Relaxed structures from a DFT study of these cases:
- Ni (Fm-3m)
- pseudomorphic Ni on Cu(111)

They can include metastable forms and reference structures, such as a clean host or a free molecule. Learned potentials proposed many of the starting structures, and made any amorphous part.

Whole layers (Cu8Ni, net moment 0.7 μB), relaxed in r2SCAN+rVV10 with the first 2 atoms held:
9
Lattice="2.5177 0 0 1.2589 2.1804 0 0 0 36.4" pbc="T T F"
Cu 1.259 0.727 2
Cu 2.518 1.454 4.056
Cu 0 0 6.106
Cu 1.259 0.727 8.165
Cu 2.518 1.454 10.22
Cu 0 0 12.279
Cu 1.259 0.727 14.333
Cu 2.517 1.453 16.388
Ni 3.776 2.18 18.386

Whole layers (Cu8Ni, net moment 0.7 μB), relaxed in r2SCAN+rVV10 with the first 2 atoms held:
9
Lattice="2.5177 0 0 1.2589 2.1804 0 0 0 36.4" pbc="T T F"
Cu 1.259 0.727 2
Cu 2.518 1.454 4.056
Cu 0 0 6.107
Cu 1.259 0.727 8.167
Cu 2.518 1.454 10.223
Cu 0 0 12.283
Cu 1.259 0.727 14.339
Cu 2.518 1.454 16.4
Ni 1.259 0.727 18.406

Whole layers (Cu8Ni, net moment 0.2 μB), relaxed in PBEsol with the first 2 atoms held:
9
Lattice="2.52 0 0 1.26 2.1824 0 0 0 36.4328" pbc="T T F"
Cu 1.26 0.728 2.002
Cu 2.52 1.455 4.059
Cu 0 0 6.111
Cu 1.26 0.728 8.171
Cu 2.52 1.455 10.228
Cu 0 0 12.29
Cu 1.26 0.727 14.346
Cu 2.52 1.455 16.403
Ni 0 0 18.386

Whole layers (Cu8Ni, net moment 0.3 μB), relaxed in rev-vdW-DF2 with the first 2 atoms held:
9
Lattice="2.5511 0 0 1.2755 2.2093 0 0 0 36.8827" pbc="T T F"
Cu 1.276 0.736 2.027
Cu 2.551 1.473 4.109
Cu 0 0 6.187
Cu 1.276 0.736 8.272
Cu 2.551 1.473 10.355
Cu 0 0 12.443
Cu 1.276 0.736 14.526
Cu 2.551 1.473 16.608
Ni 0 0 18.615

Whole layers (Cu8Ni, net moment 0.4 μB), relaxed in RPBE with the first 2 atoms held:
9
Lattice="2.5973 0 0 1.2986 2.2493 0 0 0 37.5502" pbc="T T F"
Cu 1.299 0.75 2.063
Cu 2.597 1.5 4.184
Cu 2.597 0 6.298
Cu 1.298 0.75 8.422
Cu 2.596 1.499 10.543
Cu 3.895 2.249 12.668
Cu 1.297 0.749 14.789
Cu 2.595 1.499 16.912
Ni 3.894 2.248 18.95

Whole layers (Cu8Ni2, net moment 1.5 μB), relaxed in r2SCAN+rVV10 with the first 2 atoms held:
10
Lattice="2.5177 0 0 1.2589 2.1804 0 0 0 36.4" pbc="T T F"
Cu 1.259 0.727 2
Cu 2.518 1.454 4.056
Cu 0 0 6.107
Cu 1.259 0.727 8.165
Cu 2.518 1.454 10.221
Cu 0.001 0.001 12.278
Cu 1.26 0.728 14.337
Cu 2.519 1.455 16.393
Ni 0.002 0.001 18.429
Ni 1.26 0.728 20.363

Whole layers (Cu8Ni2, net moment 1.5 μB), relaxed in r2SCAN+rVV10 with the first 2 atoms held:
10
Lattice="2.5177 0 0 1.2589 2.1804 0 0 0 36.4" pbc="T T F"
Cu 1.259 0.727 2
Cu 2.518 1.454 4.056
Cu 0 0 6.107
Cu 1.259 0.727 8.165
Cu 2.518 1.453 10.221
Cu 0.001 0 12.279
Cu 1.26 0.727 14.337
Cu 2.519 1.453 16.392
Ni 0.001 0 18.439
Ni 2.519 1.453 20.371

Whole layers (Cu8Ni2, net moment 1.2 μB), relaxed in PBEsol with the first 2 atoms held:
10
Lattice="2.52 0 0 1.26 2.1824 0 0 0 36.4328" pbc="T T F"
Cu 1.26 0.728 2.002
Cu 2.52 1.455 4.059
Cu 0 0 6.111
Cu 1.26 0.728 8.17
Cu 2.52 1.455 10.227
Cu 0 0 12.288
Cu 1.26 0.728 14.346
Cu 2.52 1.455 16.403
Ni 0 0 18.427
Ni 1.26 0.728 20.351

Whole layers (Cu8Ni2, net moment 1.2 μB), relaxed in rev-vdW-DF2 with the first 2 atoms held:
10
Lattice="2.5511 0 0 1.2755 2.2093 0 0 0 36.8827" pbc="T T F"
Cu 1.276 0.736 2.026
Cu 2.551 1.473 4.109
Cu 0 0 6.188
Cu 1.276 0.736 8.273
Cu 2.551 1.473 10.356
Cu 0 0 12.443
Cu 1.276 0.737 14.527
Cu 2.551 1.473 16.61
Ni 0 0 18.655
Ni 1.276 0.737 20.597

Whole layers (Cu8Ni2, net moment 1.3 μB), relaxed in RPBE with the first 2 atoms held:
10
Lattice="2.5973 0 0 1.2986 2.2493 0 0 0 37.5502" pbc="T T F"
Cu 1.299 0.75 2.063
Cu 2.597 1.5 4.184
Cu 0 0 6.298
Cu 1.299 0.75 8.419
Cu 2.598 1.5 10.539
Cu 0 0 12.663
Cu 1.299 0.75 14.785
Cu 2.598 1.5 16.907
Ni 0 0 18.988
Ni 1.299 0.75 20.955

Whole layers (Cu8Ni3, net moment 2.3 μB), relaxed in r2SCAN+rVV10 with the first 2 atoms held:
11
Lattice="2.5177 0 0 1.2589 2.1804 0 0 0 36.4" pbc="T T F"
Cu 1.259 0.727 2
Cu 2.518 1.454 4.056
Cu 0.001 0 6.107
Cu 1.26 0.727 8.166
Cu 2.519 1.454 10.221
Cu 0.002 0 12.281
Cu 1.261 0.727 14.338
Cu 2.52 1.454 16.394
Ni 0.002 0.001 18.424
Ni 1.262 0.727 20.381
Ni 2.52 1.454 22.33

Whole layers (Cu8Ni3, net moment 2.3 μB), relaxed in r2SCAN+rVV10 with the first 2 atoms held:
11
Lattice="2.5177 0 0 1.2589 2.1804 0 0 0 36.4" pbc="T T F"
Cu 1.259 0.727 2
Cu 2.518 1.454 4.056
Cu 0 0 6.106
Cu 1.259 0.727 8.165
Cu 2.518 1.454 10.22
Cu 0.001 0 12.278
Cu 1.26 0.727 14.336
Cu 2.519 1.454 16.393
Ni 0.001 0 18.421
Ni 1.26 0.727 20.384
Ni 0.001 0 22.344

Whole layers (Cu8Ni3, net moment 1.8 μB), relaxed in PBEsol with the first 2 atoms held:
11
Lattice="2.52 0 0 1.26 2.1824 0 0 0 36.4328" pbc="T T F"
Cu 1.26 0.728 2.002
Cu 2.52 1.455 4.059
Cu 2.519 0 6.11
Cu 1.259 0.727 8.169
Cu 2.518 1.454 10.225
Cu 3.778 2.181 12.285
Cu 1.257 0.726 14.342
Cu 2.517 1.454 16.399
Ni 3.777 2.181 18.415
Ni 1.257 0.726 20.369
Ni 2.517 1.454 22.299

Whole layers (Cu8Ni3, net moment 1.8 μB), relaxed in rev-vdW-DF2 with the first 2 atoms held:
11
Lattice="2.5511 0 0 1.2755 2.2093 0 0 0 36.8827" pbc="T T F"
Cu 1.276 0.736 2.026
Cu 2.551 1.473 4.109
Cu 0 0 6.187
Cu 1.275 0.736 8.272
Cu 2.551 1.473 10.355
Cu 0 0 12.442
Cu 1.275 0.736 14.526
Cu 2.551 1.473 16.608
Ni 1.275 2.209 18.645
Ni 1.275 0.736 20.614
Ni 2.55 1.472 22.561

Whole layers (Cu8Ni3, net moment 2 μB), relaxed in RPBE with the first 2 atoms held:
11
Lattice="2.5973 0 0 1.2986 2.2493 0 0 0 37.5502" pbc="T T F"
Cu 1.299 0.75 2.063
Cu 2.597 1.5 4.184
Cu 0 0 6.297
Cu 1.299 0.75 8.421
Cu 2.597 1.5 10.54
Cu 0 0 12.665
Cu 1.299 0.75 14.787
Cu 2.597 1.499 16.909
Ni 0 0 18.983
Ni 1.298 0.75 20.979
Ni 2.597 1.499 22.953

Whole layers (Cu8Ni, net moment 0.4 μB), relaxed in r2SCAN+rVV10 with the first 2 atoms held:
9
Lattice="2.5177 0 0 1.2589 2.1804 0 0 0 36.4" pbc="T T F"
Cu 1.259 0.727 2
Cu 2.518 1.454 4.056
Cu 0 0 6.105
Cu 1.259 0.727 8.161
Cu 2.518 1.453 10.216
Cu 1.259 2.18 12.274
Cu 1.259 0.726 14.32
Ni 2.517 1.453 16.329
Cu 3.776 2.179 18.319

Whole layers (Cu8Ni, net moment 0.4 μB), relaxed in r2SCAN+rVV10 with the first 2 atoms held:
9
Lattice="2.5177 0 0 1.2589 2.1804 0 0 0 36.4" pbc="T T F"
Cu 1.259 0.727 2
Cu 2.518 1.454 4.056
Cu 0 0 6.106
Cu 1.259 0.727 8.165
Cu 2.517 1.454 10.221
Cu 2.517 0 12.28
Cu 1.258 0.727 14.331
Ni 2.517 1.454 16.346
Cu 1.258 0.727 18.344

Whole layers (Cu8Ni), relaxed in PBEsol with the first 2 atoms held:
9
Lattice="2.52 0 0 1.26 2.1824 0 0 0 36.4328" pbc="T T F"
Cu 1.26 0.728 2.002
Cu 2.52 1.455 4.059
Cu 0 0 6.112
Cu 1.26 0.728 8.172
Cu 2.52 1.455 10.231
Cu 0 0.001 12.292
Cu 1.26 0.728 14.344
Ni 2.521 1.456 16.351
Cu 0.001 0.001 18.337

Whole layers (Cu8Ni), relaxed in rev-vdW-DF2 with the first 2 atoms held:
9
Lattice="2.5511 0 0 1.2755 2.2093 0 0 0 36.8827" pbc="T T F"
Cu 1.276 0.736 2.027
Cu 2.551 1.473 4.109
Cu 0 0 6.188
Cu 1.276 0.737 8.274
Cu 2.551 1.473 10.36
Cu 0 0 12.447
Cu 1.276 0.737 14.524
Ni 2.551 1.473 16.55
Cu 0 0 18.56

Whole layers (Cu8Ni, net moment 0.2 μB), relaxed in RPBE with the first 2 atoms held:
9
Lattice="2.5973 0 0 1.2986 2.2493 0 0 0 37.5502" pbc="T T F"
Cu 1.299 0.75 2.063
Cu 2.597 1.5 4.184
Cu 0 0 6.298
Cu 1.299 0.75 8.421
Cu 2.597 1.499 10.543
Cu 1.299 2.249 12.669
Cu 1.298 0.749 14.783
Ni 2.597 1.499 16.844
Cu 1.298 2.249 18.883
